Relaxed crystal structures

NH4ClO2 (P-421m), relaxed in r2SCAN+D4:
{"group": "P-42_1m", "cell": {"a": 6.284, "c": 3.675}, "sites": [["N", "2a", 0, 0, 0], ["H", "8f", 0.04, 0.129, 0.1624], ["Cl", "2c", 0, 0.5, 0.6454], ["O", "4e", 0.3529, 0.8529, 0.5929]]}

CONCl (P21), relaxed in r2SCAN+D4:
{"group": "P2_1", "cell": {"a": 6.645, "b": 7.062, "c": 4.409, "beta": 137.27}, "sites": [["N", "2a", 0.1825, 0, -0.0127], ["Cl", "2a", 0.0383, 0.1955, -0.0021], ["C", "2a", 0.3697, 0.0025, -0.0063], ["O", "2a", 0.5444, 0.9771, -0.0026]]}

NO3Cl (Cmc21), relaxed in r2SCAN+D4:
{"group": "Cmc2_1", "cell": {"a": 5.635, "b": 4.841, "c": 11.724}, "sites": [["N", "4a", 0, 0.0896, 0], ["Cl", "4a", 0, 0.0612, 0.2246], ["O", "4a", 0, 0.1543, 0.5087], ["O", "4a", 0, 0.2416, 0.9194], ["O", "4a", 0, 0.2575, 0.1069]]}

C2H2NCl2 (C2/m), relaxed in r2SCAN+D4:
{"group": "C2/m", "cell": {"a": 11.702, "b": 7.615, "c": 4.854, "beta": 113.46}, "sites": [["C", "8j", 0.0448, 0.1521, 0.4399], ["H", "8j", 0.0823, 0.2718, 0.3895], ["N", "4i", 0.0864, 0, 0.3832], ["Cl", "4i", 0.2218, 0, 0.2061], ["Cl", "4i", 0.368, 0, 0.0262]]}

CHN2Cl2 (P-1), relaxed in r2SCAN+D4:
{"group": "P-1", "cell": {"a": 7.096, "b": 6.719, "c": 4.911, "alpha": 68.34, "beta": 106.87, "gamma": 116.41}, "sites": [["C", "2i", 0.2002, 0.0958, 0.4866], ["N", "2i", 0.8783, 0.8132, 0.3947], ["H", "2i", 0.3689, 0.1734, 0.4754], ["N", "2i", 0.0811, 0.9127, 0.3834], ["Cl", "2i", 0.2228, 0.7601, 0.1878], ["Cl", "2i", 0.3531, 0.619, 0.0039]]}

C3H3N3Cl4 (P1), relaxed in r2SCAN+D4:
{"group": "P1", "cell": {"a": 7.078, "b": 6.819, "c": 4.875, "alpha": 70.05, "beta": 109.52, "gamma": 114.64}, "sites": [["N", "1a", 0.084, 0.913, 0.383], ["C", "1a", 0.1884, 0.1056, 0.4635], ["H", "1a", 0.3497, 0.1972, 0.4338], ["C", "1a", 0.8887, 0.801, 0.4252], ["H", "1a", 0.8038, 0.643, 0.3633], ["N", "1a", 0.9137, 0.0829, 0.6154], ["C", "1a", 0.7974, 0.8894, 0.546], ["H", "1a", 0.6379, 0.8102, 0.5851], ["N", "1a", 0.1075, 0.195, 0.5803], ["Cl", "1a", 0.2355, 0.7638, 0.1807], ["Cl", "1a", 0.3662, 0.6209, 0.0068], ["Cl", "1a", 0.7867, 0.2191, 0.7873], ["Cl", "1a", 0.6392, 0.3691, 0.972]]}

C2H3N2Cl2 (P-1), relaxed in r2SCAN+D4:
{"group": "P-1", "cell": {"a": 7.231, "b": 6.284, "c": 5.804, "alpha": 79.19, "beta": 106.85, "gamma": 102.19}, "sites": [["C", "2i", 0.1622, 0.115, 0.4529], ["C", "2i", 0.3452, 0.244, 0.4047], ["N", "2i", 0.9211, 0.8227, 0.3976], ["N", "2i", 0.0796, 0.9327, 0.3484], ["Cl", "2i", 0.3074, 0.7646, -0.0496], ["Cl", "2i", 0.198, 0.4676, -0.2249], ["H", "2i", 0.3248, 0.4127, 0.3298], ["H", "2i", 0.3886, 0.1715, 0.2768], ["H", "2i", 0.4601, 0.2493, 0.575]]}

C3H3N3Cl4 (C2), relaxed in r2SCAN+D4:
{"group": "C2", "cell": {"a": 11.683, "b": 5.946, "c": 6.86, "beta": 117.61}, "sites": [["C", "2a", 0, 0.2097, 0], ["H", "2a", 0, 0.3926, 0], ["N", "2a", 0, 0.7598, 0], ["N", "4c", 0.0557, 0.1019, 0.8974], ["C", "4c", 0.0517, 0.8784, 0.8966], ["H", "4c", 0.0936, 0.7893, 0.807], ["Cl", "4c", 0.1409, 0.3293, 0.7362], ["Cl", "4c", 0.2058, 0.5647, 0.5766]]}

C2H2N3Cl (P21), relaxed in r2SCAN+D4:
{"group": "P2_1", "cell": {"a": 5.452, "b": 12.429, "c": 3.727, "beta": 123.41}, "sites": [["N", "2a", 0.89, 0.0855, 1.0188], ["Cl", "2a", 0.9086, 0.2221, 0.9817], ["C", "2a", 0.0851, 0.014, 0.0516], ["H", "2a", 0.2809, 0.0366, 0.064], ["N", "2a", 0.9916, 0.9162, 1.0588], ["C", "2a", 0.7346, 0.9336, 1.0255], ["H", "2a", 0.5978, 0.8699, 1.0196], ["N", "2a", 0.6627, 0.0363, 1.0001]]}

C2H5NCl (C2/m), relaxed in r2SCAN+D4:
{"group": "C2/m", "cell": {"a": 12.908, "b": 6.359, "c": 6.328, "beta": 132.66}, "sites": [["N", "4i", 0.1243, 0, 0.043], ["H", "4i", 0.0947, 0, 0.8481], ["Cl", "4i", 0.3812, 0, 0.3563], ["C", "8j", 0.0796, 0.1903, 0.0896], ["H", "8j", 0.1095, 0.3259, 0.0359], ["H", "8j", 0.1353, 0.1984, 0.3175]]}

C3H3N3Cl4 (C2), relaxed in r2SCAN:
{"group": "C2", "cell": {"a": 11.816, "b": 6.002, "c": 7.102, "beta": 117.18}, "sites": [["C", "2a", 0, 0.2097, 0], ["H", "2a", 0, 0.3909, 0], ["N", "2a", 0, 0.7638, 0], ["N", "4c", 0.0548, 0.1031, 0.8997], ["C", "4c", 0.0513, 0.8816, 0.9], ["H", "4c", 0.0932, 0.7931, 0.814], ["Cl", "4c", 0.1397, 0.3279, 0.7387], ["Cl", "4c", 0.2066, 0.5553, 0.5848]]}

C3H3N3Cl4 (C2), relaxed in r2SCAN+rVV10:
{"group": "C2", "cell": {"a": 11.589, "b": 5.921, "c": 6.757, "beta": 118.14}, "sites": [["C", "2a", 0, 0.2097, 0], ["H", "2a", 0, 0.3937, 0], ["N", "2a", 0, 0.7577, 0], ["N", "4c", 0.0561, 0.101, 0.8964], ["C", "4c", 0.0516, 0.8765, 0.8944], ["H", "4c", 0.093, 0.7871, 0.8025], ["Cl", "4c", 0.1411, 0.3272, 0.7366], ["Cl", "4c", 0.2054, 0.5664, 0.5734]]}
